Relaxed point defects in SiC (R3m)

Each is one defect in a periodic cell, named by the atoms that it adds and removes. Nearby atoms may have rearranged, and its site needn't be the most stable one. Unless it was free, the lattice is the bulk crystal's, which may come from another functional.

One interstitial C atom (C49Si48, charge +4), loosely relaxed in r2SCAN:
97
Lattice="-9.2329 -5.3306 0 -9.2329 5.3306 0 3.0776 -3.5538 -10.078" pbc="T T T"
Si -10.742 -6.191 -10.072
Si -7.691 -6.229 -10.072
Si -12.286 -3.563 -10.075
Si -9.233 -3.529 -10.066
Si 0.037 -3.543 -10.073
Si -7.699 -0.874 -10.066
Si -4.592 -0.863 -10.067
Si -6.155 1.765 -10.069
Si -4.464 -4.515 -8.506
C -4.594 -6.298 -8.275
C -2.987 -3.515 -8.268
C -7.685 -6.212 -8.18
C -12.286 -3.552 -8.184
C 0.022 -3.553 -8.18
C -9.202 -3.54 -8.174
C -10.754 -0.885 -8.188
C -7.675 -0.898 -8.171
C -4.603 -0.879 -8.175
C -1.527 -0.88 -8.18
C -6.143 1.785 -8.174
C -6.023 -3.615 -7.751
Si -6.154 -7.104 -7.566
Si -1.502 -4.446 -7.57
Si -12.28 -1.781 -7.574
Si -3.063 -1.755 -7.564
Si -0.005 -1.779 -7.551
Si -7.789 -4.505 -7.474
Si -10.766 -4.44 -7.549
Si -9.222 -1.763 -7.543
Si -6.132 -1.637 -7.473
Si -7.68 0.907 -7.545
Si -4.602 0.918 -7.548
C -5.293 -4.033 -6.683
C -10.787 -4.416 -5.67
C -15.391 -1.758 -5.676
C -9.24 -1.754 -5.655
C -3.077 -1.754 -5.675
C -0.012 -1.756 -5.668
C -12.332 -1.746 -5.69
C -10.791 0.917 -5.675
C -7.709 0.917 -5.655
C -4.625 0.916 -5.659
C -7.752 -4.431 -5.61
C -4.67 -4.393 -5.592
C -6.174 -1.703 -5.608
Si -6.319 -5.406 -4.955
Si -9.29 -5.326 -5.01
Si -13.853 -2.644 -5.037
Si -10.782 -2.648 -5.047
Si -7.719 -2.632 -5.009
Si -1.542 -2.639 -5.039
Si -4.614 -2.464 -4.959
Si -12.256 -0.019 -5.028
Si -9.235 0.018 -5.04
Si -3.081 0.043 -5.04
Si -6.171 0.072 -5.007
Si -7.718 2.685 -5.044
C -10.783 -2.654 -3.163
C -13.846 -2.644 -3.158
C -12.326 0.023 -3.167
C -3.072 0.018 -3.158
C -10.778 2.684 -3.155
C -7.693 2.694 -3.158
C -9.247 -5.323 -3.139
C -7.697 -2.653 -3.116
C -4.611 -2.647 -3.132
C -15.393 0.01 -3.128
C -9.233 0.015 -3.101
C -6.15 0.033 -3.111
Si -10.804 -0.896 -2.557
Si -7.665 -0.881 -2.563
Si -9.232 1.836 -2.557
Si -9.259 -3.555 -2.531
Si -12.316 -3.541 -2.522
Si -6.144 -3.546 -2.525
Si -16.951 -0.875 -2.499
Si -13.847 -0.883 -2.514
Si -4.589 -0.854 -2.518
Si -1.545 -0.873 -2.511
Si -12.297 1.794 -2.515
Si -6.15 1.829 -2.528
C -6.116 -3.565 -0.655
C -9.255 -3.567 -0.649
C -12.3 -3.542 -0.626
C -16.918 -0.874 -0.614
C -13.824 -0.871 -0.626
C -10.785 -0.894 -0.63
C -4.568 -0.885 -0.649
C -1.526 -0.89 -0.62
C -12.295 1.787 -0.625
C -9.217 1.819 -0.627
C -6.137 1.836 -0.646
C -7.657 -0.886 -0.481
Si -9.257 0.032 -0.443
Si -7.686 -2.822 -0.08
Si -6 0.099 -0.077
Si -13.828 2.671 -0.003

One interstitial C atom (C49Si48, charge -2), loosely relaxed in r2SCAN:
97
Lattice="-9.2329 -5.3306 0 -9.2329 5.3306 0 3.0776 -3.5538 -10.078" pbc="T T T"
Si 0.027 -3.525 -10.077
Si -4.673 -6.226 -10.03
Si -12.342 -3.598 -10.027
C -10.767 -0.888 -8.278
C -7.676 -6.207 -8.191
C -4.628 -6.199 -8.157
C -12.294 -3.579 -8.15
C -9.214 -3.542 -8.203
C -6.142 -3.546 -8.198
C -3.061 -3.548 -8.199
C 0.034 -3.541 -8.183
C -7.669 -0.872 -8.195
C -4.597 -0.891 -8.188
C -1.499 -0.873 -8.215
C -6.128 1.785 -8.185
Si -1.518 -4.466 -7.608
Si -10.742 -4.434 -7.56
Si -7.68 -4.426 -7.572
Si -4.605 -4.43 -7.562
Si -12.279 -1.758 -7.603
Si -6.145 -1.771 -7.567
Si -3.028 -1.761 -7.599
Si 0.027 -1.767 -7.568
Si -9.244 -1.745 -7.611
Si -7.67 0.897 -7.563
Si -6.141 -7.096 -7.55
Si -4.596 0.885 -7.545
C -2.993 -1.734 -5.75
C -10.735 -4.421 -5.677
C -7.677 -4.432 -5.687
C -4.604 -4.422 -5.682
C -15.367 -1.765 -5.672
C -12.293 -1.757 -5.694
C -9.212 -1.76 -5.703
C -6.134 -1.778 -5.679
C 0.042 -1.761 -5.684
C -10.747 0.898 -5.695
C -7.665 0.893 -5.677
C -4.595 0.894 -5.663
Si -7.685 -2.662 -5.056
Si -1.495 -2.653 -5.062
Si -10.752 -2.636 -5.062
Si -4.523 -2.615 -5.129
Si -12.293 0.024 -5.057
Si -9.212 0.007 -5.056
Si -9.208 -5.318 -5.045
Si -6.146 -5.311 -5.046
Si -13.825 -2.648 -5.048
Si -6.127 -0.002 -5.037
Si -3.04 0.019 -5.042
Si -7.662 2.668 -5.047
C -4.152 -2.412 -3.404
C -9.219 -5.325 -3.158
C -7.791 -2.685 -3.18
C -13.831 -2.634 -3.158
C -10.783 -2.616 -3.175
C -15.442 -0.055 -3.173
C -12.302 0.031 -3.172
C -9.198 -0.006 -3.162
C -6.125 -0.007 -3.166
C -3.008 0.097 -3.159
C -7.651 2.638 -3.166
C -10.631 2.676 -3.176
Si -12.198 1.82 -2.57
Si -12.286 -3.5 -2.537
Si -9.292 -3.54 -2.538
Si -16.94 -0.938 -2.533
Si -10.757 -0.859 -2.541
Si -7.65 -0.924 -2.526
Si -1.517 -0.874 -2.54
Si -13.854 -0.835 -2.528
Si -4.549 -0.849 -2.541
Si -9.164 1.766 -2.536
Si -6.118 1.775 -2.537
Si -6.454 -3.714 -2.379
C -5.02 -2.811 -2.303
C -12.211 1.78 -0.667
C -12.295 -3.518 -0.641
C -9.274 -3.544 -0.635
C -16.939 -0.922 -0.632
C -13.849 -0.855 -0.634
C -10.756 -0.876 -0.642
C -7.671 -0.901 -0.63
C -1.522 -0.877 -0.637
C -4.561 -0.783 -0.634
C -9.199 1.771 -0.639
C -6.137 1.793 -0.637
C -6.356 -3.668 -0.488
Si -4.674 -2.687 -0.398
Si -9.225 -5.328 -0.009
Si -13.827 -2.644 -0.024
Si -10.777 -2.646 -0.008
Si -12.291 0.035 -0.024
Si -9.212 0.002 -0.017
Si -6.115 0.002 -0.019
Si -10.741 2.673 -0.009
Si -7.683 2.651 -0.008

One interstitial C atom (C49Si48, charge -4), loosely relaxed in r2SCAN:
97
Lattice="-9.2329 -5.3306 0 -9.2329 5.3306 0 3.0776 -3.5538 -10.078" pbc="T T T"
Si -6.063 -3.501 -9.921
Si -3.159 -3.503 -9.922
Si -4.616 -0.956 -9.939
C -4.615 -2.662 -8.737
C -7.779 -6.278 -8.191
C -4.616 -6.166 -8.202
C -9.32 -3.603 -8.187
C 0.088 -3.602 -8.185
C -12.305 -3.459 -8.187
C -10.686 -0.947 -8.187
C -7.638 -0.927 -8.203
C -1.596 -0.924 -8.206
C -6.16 1.872 -8.187
C -6.45 -3.735 -8.074
C -2.779 -3.735 -8.074
C -4.618 -0.541 -8.088
Si -4.615 -4.297 -7.658
Si -6.008 -1.86 -7.677
Si -3.227 -1.86 -7.679
Si -6.177 -7.036 -7.584
Si -10.848 -4.466 -7.583
Si -9.174 -1.835 -7.583
Si -0.059 -1.834 -7.585
Si -12.288 -1.705 -7.584
Si -7.618 0.864 -7.582
Si -7.875 -4.555 -7.515
Si -1.356 -4.554 -7.512
Si -4.616 1.096 -7.516
C -10.797 -4.452 -5.683
C -4.616 -4.424 -5.705
C -15.396 -1.755 -5.685
C -12.303 -1.753 -5.686
C -9.214 -1.797 -5.685
C -6.136 -1.789 -5.713
C -3.101 -1.788 -5.715
C -0.021 -1.796 -5.686
C -7.669 0.878 -5.683
C -7.752 -4.483 -5.636
C -10.714 0.851 -5.632
C -4.616 0.952 -5.634
Si -6.161 -5.308 -5.075
Si -10.771 -2.664 -5.068
Si -7.673 -2.684 -5.083
Si -4.617 -2.663 -5.071
Si -1.564 -2.679 -5.083
Si -12.305 0.024 -5.073
Si -6.131 -0.012 -5.072
Si -3.104 -0.011 -5.076
Si -7.697 2.664 -5.066
Si -9.268 -5.352 -5.036
Si -13.848 -2.625 -5.042
Si -9.199 -0.022 -5.031
C -9.25 -5.34 -3.153
C -10.77 -2.663 -3.173
C -7.688 -2.674 -3.186
C -4.616 -2.662 -3.164
C -13.846 -2.639 -3.165
C -15.391 0.005 -3.172
C -12.31 0.005 -3.17
C -9.214 -0.011 -3.154
C -6.15 -0.002 -3.175
C -3.085 0.001 -3.171
C -10.781 2.669 -3.184
C -7.697 2.666 -3.176
Si -9.231 -3.551 -2.534
Si -12.313 -3.55 -2.534
Si -6.151 -3.549 -2.531
Si -16.929 -0.891 -2.514
Si -13.851 -0.873 -2.524
Si -10.765 -0.881 -2.508
Si -7.681 -0.898 -2.515
Si -4.622 -0.885 -2.506
Si -1.551 -0.892 -2.525
Si -12.313 1.78 -2.53
Si -9.238 1.776 -2.526
Si -6.152 1.78 -2.527
C -7.686 -0.915 -0.665
C -9.255 1.796 -0.669
C -6.134 1.796 -0.672
C -12.31 -3.555 -0.64
C -9.238 -3.542 -0.64
C -6.149 -3.543 -0.637
C -16.928 -0.886 -0.637
C -13.857 -0.876 -0.635
C -10.764 -0.876 -0.632
C -4.625 -0.875 -0.63
C -1.537 -0.884 -0.635
C -12.311 1.775 -0.637
Si -10.782 -2.645 -0.003
Si -7.691 -2.642 -0.009
Si -4.605 -2.645 -0.001
Si -18.45 0.005 -0.003
Si -15.406 0.007 0
Si -12.302 -0.014 0
Si -3.087 -0.016 0.001
Si -10.755 2.656 -0.008
Si -4.635 2.658 -0.013

One interstitial C atom (C49Si48, charge +1, atomic moments summing to 0.5 μB), loosely relaxed in r2SCAN:
97
Lattice="-9.2329 -5.3306 0 -9.2329 5.3306 0 3.0776 -3.5538 -10.078" pbc="T T T"
Si -6.192 -8.85 -10.073
Si -7.684 -6.204 -10.075
Si -6.148 -3.559 -10.071
Si -12.305 -3.528 -10.067
Si -9.19 -3.495 -10.071
Si -0.024 -3.542 -10.074
Si -7.702 -0.869 -10.073
Si -10.594 -6.003 -9.978
Si -4.779 -0.728 -9.917
C -7.695 -6.217 -8.182
C -4.62 -6.23 -8.186
C -12.313 -3.56 -8.174
C -6.158 -3.562 -8.185
C -3.091 -3.56 -8.212
C -9.228 -3.543 -8.176
C -0.011 -3.55 -8.185
C -10.774 -0.892 -8.186
C -7.704 -0.888 -8.181
C -6.166 1.783 -8.181
C -4.673 -0.866 -8.084
C -1.511 -0.864 -8.125
Si -6.16 -7.104 -7.555
Si -4.628 -4.452 -7.556
Si -7.697 -4.443 -7.552
Si -1.54 -4.443 -7.559
Si -12.31 -1.776 -7.558
Si -3.088 -1.769 -7.563
Si -7.704 0.891 -7.562
Si -10.767 -4.414 -7.524
Si -9.237 -1.77 -7.547
Si -6.19 -1.797 -7.534
Si 0.017 -1.783 -7.536
Si -4.629 0.916 -7.523
C -7.699 -4.453 -5.668
C -4.616 -4.454 -5.674
C -15.387 -1.778 -5.672
C -12.304 -1.775 -5.676
C -9.235 -1.777 -5.661
C -6.169 -1.818 -5.679
C -3.077 -1.783 -5.673
C 0.003 -1.783 -5.66
C -10.773 0.889 -5.675
C -7.696 0.881 -5.682
C -4.62 0.895 -5.656
C -10.773 -4.436 -5.65
Si -13.838 -2.652 -5.06
Si -4.618 -2.682 -5.052
Si -6.162 -0.046 -5.103
Si -7.693 2.66 -5.06
Si -9.234 -5.337 -5.038
Si -6.158 -5.335 -5.044
Si -10.773 -2.661 -5.033
Si -7.705 -2.683 -5.041
Si -1.536 -2.67 -5.041
Si -12.307 -0.002 -5.049
Si -9.235 0 -5.044
Si -3.08 -0.001 -5.04
C -6.16 -0.096 -3.256
C -9.234 -5.349 -3.153
C -13.837 -2.657 -3.174
C -7.703 -2.696 -3.159
C -4.61 -2.694 -3.164
C -12.303 -0.007 -3.163
C -7.673 2.646 -3.164
C -10.774 -2.668 -3.146
C -15.388 -0.011 -3.15
C -9.23 -0.003 -3.15
C -3.083 -0.004 -3.146
C -10.758 2.658 -3.149
Si -6.117 1.68 -2.764
Si -7.705 -0.924 -2.551
Si -4.614 -0.923 -2.553
Si -12.316 -3.55 -2.523
Si -9.241 -3.569 -2.528
Si -6.157 -3.565 -2.527
Si -16.923 -0.9 -2.525
Si -13.841 -0.876 -2.53
Si -10.77 -0.888 -2.523
Si -1.541 -0.894 -2.522
Si -12.298 1.769 -2.533
Si -9.212 1.774 -2.517
C -6.112 1.287 -0.988
C -9.259 -3.555 -0.635
C -12.329 -3.521 -0.62
C -6.159 -3.548 -0.629
C -7.748 -0.969 -0.648
C -10.767 -0.869 -0.626
C -4.601 -0.943 -0.647
C -1.553 -0.869 -0.624
C -16.952 -0.823 -0.624
C -13.798 -0.768 -0.635
C -12.282 1.8 -0.638
C -9.21 1.795 -0.608
C -6.143 2.361 -0.226
Si -7.722 -2.714 0
Si -6.191 -0.249 0.001
Si -13.832 2.63 0

One interstitial C atom (C49Si48, charge +3, atomic moments summing to 0.6 μB), loosely relaxed in r2SCAN:
97
Lattice="-9.2329 -5.3306 0 -9.2329 5.3306 0 3.0776 -3.5538 -10.078" pbc="T T T"
Si -10.743 -6.191 -10.072
Si -7.695 -6.215 -10.067
Si -9.23 -3.534 -10.065
Si 0.042 -3.544 -10.075
Si -7.692 -0.876 -10.063
Si -4.602 -0.866 -10.059
Si -6.153 1.766 -10.068
Si -4.309 -4.602 -8.474
C -4.578 -6.366 -8.298
C -2.916 -3.495 -8.292
C -7.684 -6.201 -8.17
C -12.288 -3.569 -8.185
C -9.233 -3.536 -8.171
C 0.038 -3.544 -8.181
C -10.757 -0.881 -8.189
C -7.696 -0.874 -8.168
C -4.611 -0.885 -8.164
C -1.525 -0.878 -8.177
C -6.144 1.783 -8.173
C -6.15 -3.543 -7.922
Si -6.158 -7.107 -7.556
Si -1.471 -4.44 -7.562
Si -12.268 -1.808 -7.568
Si -3.061 -1.751 -7.554
Si -7.805 -4.476 -7.475
Si -10.772 -4.442 -7.543
Si -9.228 -1.761 -7.539
Si 0 -1.773 -7.546
Si -6.165 -1.637 -7.473
Si -7.678 0.915 -7.537
Si -4.606 0.911 -7.542
C -5.2 -4.089 -6.989
C -10.793 -4.414 -5.663
C -4.769 -4.336 -5.688
C -3.088 -1.764 -5.668
C -0.015 -1.753 -5.663
C -15.394 -1.743 -5.67
C -12.334 -1.745 -5.691
C -9.248 -1.749 -5.653
C -10.79 0.918 -5.678
C -7.711 0.923 -5.65
C -4.629 0.916 -5.655
C -7.754 -4.417 -5.618
C -6.187 -1.708 -5.616
Si -12.316 0.019 -5.077
Si -9.286 -5.32 -5.012
Si -6.279 -5.348 -4.984
Si -13.857 -2.638 -5.038
Si -10.788 -2.637 -5.036
Si -7.725 -2.626 -5.008
Si -1.545 -2.644 -5.031
Si -4.644 -2.528 -4.987
Si -9.241 0.022 -5.026
Si -3.088 0.032 -5.036
Si -6.177 0.065 -5.003
Si -7.716 2.693 -5.033
C -13.847 -2.643 -3.158
C -10.785 -2.641 -3.15
C -12.329 0.029 -3.182
C -3.071 0.017 -3.156
C -9.246 -5.321 -3.141
C -7.7 -2.648 -3.112
C -4.613 -2.646 -3.144
C -15.396 0.009 -3.138
C -9.228 0.014 -3.114
C -6.156 0.029 -3.106
C -10.769 2.676 -3.143
C -7.701 2.689 -3.144
Si -12.315 -3.537 -2.521
Si -9.261 -3.55 -2.532
Si -6.143 -3.548 -2.533
Si -16.945 -0.874 -2.504
Si -13.846 -0.876 -2.525
Si -10.779 -0.87 -2.526
Si -7.685 -0.873 -2.52
Si -4.592 -0.863 -2.529
Si -1.542 -0.879 -2.513
Si -12.303 1.794 -2.522
Si -9.231 1.797 -2.509
Si -6.153 1.828 -2.529
C -6.109 -3.574 -0.66
C -4.558 -0.888 -0.655
C -9.262 -3.567 -0.649
C -12.3 -3.542 -0.623
C -16.917 -0.875 -0.614
C -13.822 -0.875 -0.632
C -10.758 -0.874 -0.595
C -1.521 -0.89 -0.622
C -12.292 1.784 -0.627
C -9.215 1.783 -0.584
C -6.138 1.84 -0.646
C -7.64 -0.898 -0.464
Si -7.684 -2.826 -0.102
Si -5.995 0.098 -0.099
Si -15.361 -0.015 0
Si -9.242 0.022 -0.017
Si -13.823 2.668 -0.009

One interstitial C atom (C49Si48, charge -1, atomic moments summing to 0.5 μB), loosely relaxed in r2SCAN:
97
Lattice="-9.2329 -5.3306 0 -9.2329 5.3306 0 3.0776 -3.5538 -10.078" pbc="T T T"
Si -4.68 -6.224 -10.024
Si -12.346 -3.606 -10.023
C -10.768 -0.89 -8.285
C -7.677 -6.207 -8.193
C -4.628 -6.199 -8.153
C -12.294 -3.581 -8.15
C -9.213 -3.542 -8.204
C -6.14 -3.546 -8.195
C -3.06 -3.547 -8.199
C 0.03 -3.543 -8.19
C -7.67 -0.875 -8.196
C -4.597 -0.891 -8.187
C -1.502 -0.876 -8.213
C -6.131 1.785 -8.186
Si -6.144 -7.096 -7.552
Si -1.519 -4.466 -7.612
Si -10.74 -4.435 -7.566
Si -7.679 -4.427 -7.573
Si -4.602 -4.428 -7.562
Si -12.281 -1.761 -7.604
Si -6.143 -1.77 -7.567
Si -3.032 -1.761 -7.597
Si 0.027 -1.767 -7.573
Si -9.243 -1.748 -7.613
Si -7.672 0.897 -7.567
Si -4.599 0.886 -7.549
C -10.73 -4.419 -5.683
C -7.673 -4.428 -5.685
C -4.597 -4.419 -5.675
C -15.366 -1.762 -5.672
C -12.29 -1.757 -5.697
C -9.211 -1.758 -5.706
C -6.129 -1.773 -5.672
C 0.044 -1.758 -5.69
C -3.001 -1.736 -5.738
C -10.745 0.899 -5.7
C -7.664 0.896 -5.679
C -4.594 0.897 -5.666
Si -9.205 -5.317 -5.05
Si -7.684 -2.658 -5.058
Si -13.823 -2.645 -5.054
Si -10.751 -2.637 -5.069
Si -4.531 -2.621 -5.125
Si -1.486 -2.65 -5.074
Si -12.286 0.02 -5.063
Si -9.21 0.009 -5.062
Si -3.033 0.028 -5.059
Si -7.662 2.671 -5.052
Si -6.142 -5.31 -5.047
Si -6.128 0.004 -5.043
C -4.177 -2.443 -3.353
C -9.211 -5.321 -3.159
C -7.792 -2.67 -3.177
C -13.83 -2.634 -3.162
C -10.779 -2.619 -3.18
C -15.431 -0.05 -3.167
C -12.291 0.033 -3.173
C -9.198 0 -3.167
C -6.118 -0.009 -3.162
C -2.998 0.098 -3.177
C -7.649 2.641 -3.169
C -10.623 2.683 -3.188
Si -12.137 1.811 -2.559
Si -12.285 -3.494 -2.54
Si -9.293 -3.536 -2.534
Si -16.935 -0.939 -2.528
Si -10.75 -0.863 -2.539
Si -7.664 -0.909 -2.525
Si -1.506 -0.872 -2.542
Si -13.848 -0.843 -2.526
Si -4.517 -0.789 -2.535
Si -9.16 1.768 -2.537
Si -6.118 1.782 -2.533
Si -6.5 -3.727 -2.368
C -5.035 -2.832 -2.297
C -12.226 1.776 -0.671
C -12.299 -3.526 -0.645
C -9.274 -3.545 -0.635
C -16.942 -0.925 -0.631
C -13.851 -0.86 -0.634
C -10.758 -0.879 -0.642
C -7.677 -0.899 -0.631
C -1.525 -0.88 -0.642
C -4.575 -0.797 -0.645
C -9.207 1.771 -0.641
C -6.142 1.79 -0.637
C -6.362 -3.672 -0.483
Si -4.68 -2.693 -0.351
Si -9.227 -5.328 -0.008
Si -13.831 -2.649 -0.022
Si -10.779 -2.649 -0.008
Si -12.294 0.025 -0.022
Si -9.217 0.002 -0.014
Si -6.127 0.004 -0.015
Si -3.054 0.023 -0.003
Si -7.688 2.65 -0.005
Si -10.746 2.672 -0.009

One interstitial Si atom (C48Si49, charge +4), relaxed in r2SCAN:
97
Lattice="-9.2329 -5.3306 0 -9.2329 5.3306 0 3.0776 -3.5538 -10.078" pbc="T T T"
C -7.659 -6.209 -8.199
C -4.616 -6.224 -8.187
C -6.153 -3.556 -8.184
C -3.084 -3.595 -8.201
C 0.005 -3.597 -8.203
C -12.341 -3.533 -8.201
C -9.202 -3.535 -8.201
C -10.774 -0.897 -8.183
C -7.695 -0.892 -8.188
C -4.651 -0.878 -8.2
C -6.159 1.774 -8.185
C -1.538 -0.894 -8.131
Si -10.771 -4.278 -7.7
Si -3.221 -1.863 -7.695
Si 0.142 -1.862 -7.698
Si -6.13 -7.115 -7.564
Si -4.634 -4.464 -7.565
Si -1.54 -4.464 -7.568
Si -7.677 -4.435 -7.566
Si -12.32 -1.754 -7.564
Si -9.226 -1.754 -7.566
Si -6.181 -1.783 -7.565
Si -7.678 0.867 -7.564
Si -4.634 0.897 -7.567
Si -1.539 -0.89 -6.304
C -10.771 -4.497 -5.691
C -7.656 -4.419 -5.675
C -4.599 -4.438 -5.677
C -15.402 -1.762 -5.674
C -12.317 -1.795 -5.674
C -9.23 -1.796 -5.677
C -6.142 -1.762 -5.677
C -0.047 -1.752 -5.694
C -3.03 -1.748 -5.693
C -10.773 0.845 -5.676
C -7.713 0.892 -5.676
C -4.654 0.911 -5.674
Si -6.131 -5.325 -5.03
Si -4.654 -2.686 -5.027
Si -13.867 -2.645 -5.029
Si -10.773 -2.623 -5.024
Si -7.678 -2.644 -5.031
Si -12.321 -0.023 -5.029
Si -9.226 -0.024 -5.032
Si -6.181 0.005 -5.031
Si -7.659 2.644 -5.025
Si -9.089 -5.243 -4.925
Si -1.537 -2.836 -4.924
Si -3.222 0.086 -4.922
C -10.773 -2.681 -3.156
C -7.692 -2.664 -3.156
C -4.606 -2.659 -3.164
C -9.236 -0.007 -3.157
C -6.162 0.001 -3.15
C -7.708 2.67 -3.156
C -9.226 -5.327 -3.12
C -13.856 -2.664 -3.144
C -15.385 0.002 -3.15
C -12.314 -0.006 -3.149
C -3.086 0.004 -3.112
C -10.773 2.655 -3.118
Si -12.319 -3.534 -2.502
Si -9.223 -3.535 -2.504
Si -6.157 -3.549 -2.524
Si -16.909 -0.89 -2.506
Si -13.852 -0.886 -2.518
Si -10.771 -0.887 -2.525
Si -7.7 -0.891 -2.52
Si -4.64 -0.895 -2.506
Si -1.536 -0.891 -2.505
Si -12.327 1.764 -2.504
Si -9.224 1.756 -2.503
Si -6.159 1.775 -2.523
C -12.31 -3.55 -0.602
C -9.23 -3.551 -0.627
C -6.155 -3.546 -0.636
C -16.93 -0.885 -0.628
C -13.851 -0.883 -0.608
C -10.768 -0.886 -0.635
C -7.7 -0.889 -0.632
C -4.621 -0.894 -0.627
C -1.536 -0.889 -0.631
C -12.315 1.782 -0.627
C -9.236 1.775 -0.626
C -6.161 1.778 -0.611
Si -13.854 -2.664 -0.058
Si -9.234 -5.328 -0.005
Si -10.751 -2.655 -0.023
Si -7.692 -2.664 -0.006
Si -15.403 0.015 -0.028
Si -12.293 0.009 -0.027
Si -9.229 -0.003 -0.005
Si -6.163 -0.023 -0.028
Si -3.079 -0.023 -0.027
Si -13.853 2.659 -0.002
Si -10.773 2.661 -0.005
Si -7.713 2.672 -0.024
